Relaxed crystal structures

NaTlTa2O6 (R-3), relaxed in r2SCAN:
{"group": "R-3", "cell": {"a": 5.347, "c": 37.116}, "sites": [["Na", "6c", 0, 0, 0.678], ["Tl", "6c", 0, 0, 0.8069], ["Ta", "6c", 0, 0, 0.0654], ["Ta", "6c", 0, 0, 0.4082], ["O", "18f", 0.6736, 0.9473, 0.1], ["O", "18f", 0.6583, 0.7224, 0.04]]}

NaTaSb2O6 (P-31c), relaxed in r2SCAN:
{"group": "P-31c", "cell": {"a": 5.309, "c": 13.867}, "sites": [["Ta", "2a", 0, 0, 0.25], ["Na", "2d", "2/3", "1/3", 0.25], ["Sb", "4f", "1/3", "2/3", 0.401], ["O", "12i", 0.2852, 0.3215, 0.3329]]}

NaAgTa2O6 (R-3), relaxed in r2SCAN:
{"group": "R-3", "cell": {"a": 5.344, "c": 32.051}, "sites": [["Na", "6c", 0, 0, 0.6795], ["Ag", "6c", 0, 0, 0.82], ["Ta", "6c", 0, 0, 0.0742], ["Ta", "6c", 0, 0, 0.421], ["O", "18f", 0.6775, 0.9472, 0.1157], ["O", "18f", 0.6557, 0.7207, 0.0461]]}

KNaTa2O6 (R-3), relaxed in r2SCAN:
{"group": "R-3", "cell": {"a": 5.387, "c": 33.493}, "sites": [["Na", "6c", 0, 0, 0.679], ["K", "6c", 0, 0, 0.8194], ["Ta", "6c", 0, 0, 0.0718], ["Ta", "6c", 0, 0, 0.4168], ["O", "18f", 0.6758, 0.9243, 0.1119], ["O", "18f", 0.6578, 0.7243, 0.0442]]}

NaAg2TaO4 (P2/c), relaxed in r2SCAN:
{"group": "P2/c", "cell": {"a": 6.644, "b": 6.682, "c": 5.428, "beta": 107.87}, "sites": [["Ta", "2e", 0, 0.1384, 0.25], ["Na", "2e", 0, 0.6192, 0.25], ["Ag", "2f", 0.5, 0.8908, 0.25], ["Ag", "2f", 0.5, 0.351, 0.25], ["O", "4g", 0.1646, -0.0946, 0.1239], ["O", "4g", 0.183, 0.3343, 0.1926]]}
